Relaxed structures from a DFT study of Sn substituting for Al at the Σ5 (310)[001] symmetric tilt grain boundary in CsCl-type NiAl

They can include metastable forms and reference structures, such as a clean host or a free molecule. Learned potentials proposed many of the starting structures, and made any amorphous part.

A bicrystal and its third vector (Al83Ni84Sn), relaxed in r2SCAN:
168
Lattice="8.5913 0 0 0 9.056 0 0 0 26.1916" pbc="T T T"
Ni 0.002 1.01 0
Ni 2.867 1.01 0
Ni 5.73 1.008 0
Al 1.434 5.389 0
Al 4.298 5.389 0
Al 7.162 5.389 0
Ni 0.002 7.189 1.18
Ni 2.867 7.189 1.18
Ni 5.73 7.189 1.18
Al 1.434 2.707 1.274
Al 4.298 2.707 1.274
Al 7.161 2.707 1.274
Al 1.434 9.05 1.846
Al 4.298 9.051 1.848
Al 7.161 9.051 1.848
Ni 0.002 4.565 2.009
Ni 2.866 4.565 2.009
Ni 5.73 4.565 2.009
Al 1.434 6.333 2.912
Al 4.298 6.333 2.913
Al 7.162 6.333 2.913
Ni 0.002 1.759 2.963
Ni 2.866 1.759 2.963
Ni 5.73 1.761 2.966
Ni 0.003 8.168 3.73
Ni 2.866 8.168 3.73
Ni 5.73 8.168 3.732
Al 1.434 3.613 3.852
Al 4.297 3.613 3.852
Al 7.162 3.613 3.852
Al 1.434 0.884 4.736
Al 4.296 0.884 4.736
Al 7.163 0.884 4.736
Ni 0.004 5.432 4.727
Ni 2.865 5.432 4.727
Ni 5.73 5.433 4.726
Al 1.434 7.261 5.585
Al 4.297 7.262 5.584
Al 7.162 7.262 5.584
Ni 0.004 2.687 5.683
Ni 2.864 2.687 5.683
Ni 5.73 2.687 5.681
Al 1.434 4.52 6.54
Al 4.297 4.52 6.536
Al 7.163 4.52 6.536
Ni 0.004 9.047 6.534
Ni 2.864 9.047 6.534
Ni 5.73 9.049 6.533
Ni 0.003 6.357 7.389
Ni 2.865 6.357 7.389
Ni 5.73 6.355 7.386
Al 1.434 1.779 7.491
Al 4.296 1.779 7.487
Al 7.163 1.779 7.487
Ni 5.729 3.607 8.344
Al 1.434 8.159 8.341
Al 4.298 8.158 8.334
Al 7.161 8.158 8.334
Ni 2.868 3.611 8.353
Ni 8.59 3.611 8.353
Al 1.434 5.433 9.219
Al 4.306 5.435 9.216
Al 7.153 5.435 9.216
Ni 5.729 0.87 9.341
Ni 2.87 0.868 9.35
Ni 8.588 0.868 9.35
Ni 2.873 7.278 10.111
Ni 5.73 7.283 10.11
Ni 8.586 7.279 10.111
Al 1.434 2.696 10.152
Al 4.307 2.705 10.157
Al 7.152 2.705 10.157
Ni 2.903 4.5 11.025
Ni 8.556 4.5 11.025
Ni 5.729 4.477 11.075
Al 1.434 0.001 11.232
Al 4.304 9.037 11.228
Al 7.155 9.037 11.228
Al 4.304 6.343 11.819
Al 7.155 6.343 11.819
Al 1.434 6.377 11.804
Ni 2.909 1.835 11.899
Ni 5.729 1.848 11.91
Ni 8.549 1.835 11.899
Sn 1.434 3.706 13.098
Al 4.351 3.658 13.098
Al 7.109 3.658 13.097
Ni 0.001 8.039 13.097
Ni 2.868 8.039 13.096
Ni 5.73 8.047 13.096
Ni 2.911 1.833 14.297
Ni 5.731 1.846 14.285
Ni 8.551 1.833 14.297
Al 4.305 6.342 14.375
Al 7.156 6.342 14.375
Al 1.435 6.377 14.39
Al 1.435 -0.001 14.963
Al 4.305 9.035 14.967
Al 7.156 9.035 14.967
Ni 5.73 4.476 15.12
Ni 2.904 4.498 15.17
Ni 8.557 4.499 15.17
Al 1.435 2.695 16.042
Al 4.308 2.703 16.038
Al 7.153 2.703 16.038
Ni 2.874 7.276 16.085
Ni 5.73 7.28 16.085
Ni 8.587 7.276 16.085
Ni 2.872 0.866 16.845
Ni 8.589 0.866 16.845
Ni 5.731 0.868 16.854
Al 1.435 5.432 16.975
Al 4.307 5.434 16.979
Al 7.154 5.434 16.979
Ni 0 3.61 17.841
Ni 2.869 3.61 17.841
Ni 5.73 3.606 17.851
Al 1.435 8.158 17.853
Al 4.299 8.156 17.86
Al 7.162 8.156 17.859
Al 1.435 1.778 18.702
Al 4.297 1.778 18.706
Al 7.164 1.778 18.706
Ni 0.004 6.355 18.805
Ni 2.865 6.355 18.805
Ni 5.73 6.354 18.808
Al 1.434 4.519 19.653
Al 4.297 4.519 19.657
Al 7.163 4.52 19.657
Ni 0.005 9.047 19.659
Ni 2.864 9.047 19.659
Ni 5.73 9.048 19.661
Ni 0.004 2.687 20.509
Ni 2.865 2.687 20.509
Ni 5.73 2.687 20.511
Al 1.434 7.261 20.608
Al 4.297 7.261 20.609
Al 7.163 7.261 20.609
Al 1.435 0.884 21.457
Al 4.297 0.884 21.457
Al 7.163 0.884 21.457
Ni 0.003 5.432 21.465
Ni 2.865 5.432 21.465
Ni 5.73 5.432 21.466
Al 1.434 3.613 22.34
Al 4.297 3.613 22.34
Al 7.163 3.613 22.34
Ni 0.003 8.168 22.461
Ni 2.865 8.168 22.461
Ni 5.73 8.168 22.46
Ni 0.003 1.76 23.228
Ni 2.866 1.76 23.228
Ni 5.73 1.762 23.224
Al 1.434 6.333 23.28
Al 4.298 6.333 23.279
Al 7.162 6.333 23.279
Ni 0.002 4.565 24.183
Ni 2.866 4.565 24.183
Ni 5.73 4.565 24.183
Al 1.434 9.05 24.345
Al 4.298 9.051 24.343
Al 7.161 9.051 24.343
Al 1.434 2.707 24.918
Al 4.298 2.707 24.918
Al 7.161 2.707 24.918
Ni 0.002 7.189 25.012
Ni 2.867 7.189 25.012
Ni 5.73 7.189 25.012

A bicrystal and its third vector (Al27Ni28Sn), relaxed in r2SCAN:
{"group": "Pmm2", "cell": {"a": 2.864, "b": 26.289, "c": 9.056}, "sites": [["Al", "1c", 0.5, 0, 0.4043], ["Al", "2h", 0.5, 0.0484, 0.7002], ["Al", "2h", 0.5, 0.0702, 0.9998], ["Al", "2h", 0.5, 0.1108, 0.3001], ["Al", "2h", 0.5, 0.1466, 0.6006], ["Al", "2h", 0.5, 0.1801, 0.9016], ["Al", "2h", 0.5, 0.2122, 0.1975], ["Al", "2h", 0.5, 0.2487, 0.5005], ["Al", "2h", 0.5, 0.285, 0.8035], ["Al", "2h", 0.5, 0.3171, 0.0987], ["Al", "2h", 0.5, 0.35, 0.3981], ["Al", "2h", 0.5, 0.386, 0.7024], ["Al", "2h", 0.5, 0.4275, 0.002], ["Al", "2h", 0.5, 0.4505, 0.2942], ["Ni", "1a", 0, 0, 0.8876], ["Ni", "1b", 0, 0.5, 0.1107], ["Ni", "2g", 0, 0.0449, 0.2054], ["Ni", "2g", 0, 0.0765, 0.4952], ["Ni", "2g", 0, 0.1127, 0.805], ["Ni", "2g", 0, 0.1418, 0.0972], ["Ni", "2g", 0, 0.1798, 0.3997], ["Ni", "2g", 0, 0.2163, 0.703], ["Ni", "2g", 0, 0.2483, 0.0006], ["Ni", "2g", 0, 0.2806, 0.297], ["Ni", "2g", 0, 0.3178, 0.6007], ["Ni", "2g", 0, 0.3561, 0.9051], ["Ni", "2g", 0, 0.3848, 0.1966], ["Ni", "2g", 0, 0.4181, 0.4994], ["Ni", "2g", 0, 0.4533, 0.7998], ["Sn", "1d", 0.5, 0.5, 0.5886]]}
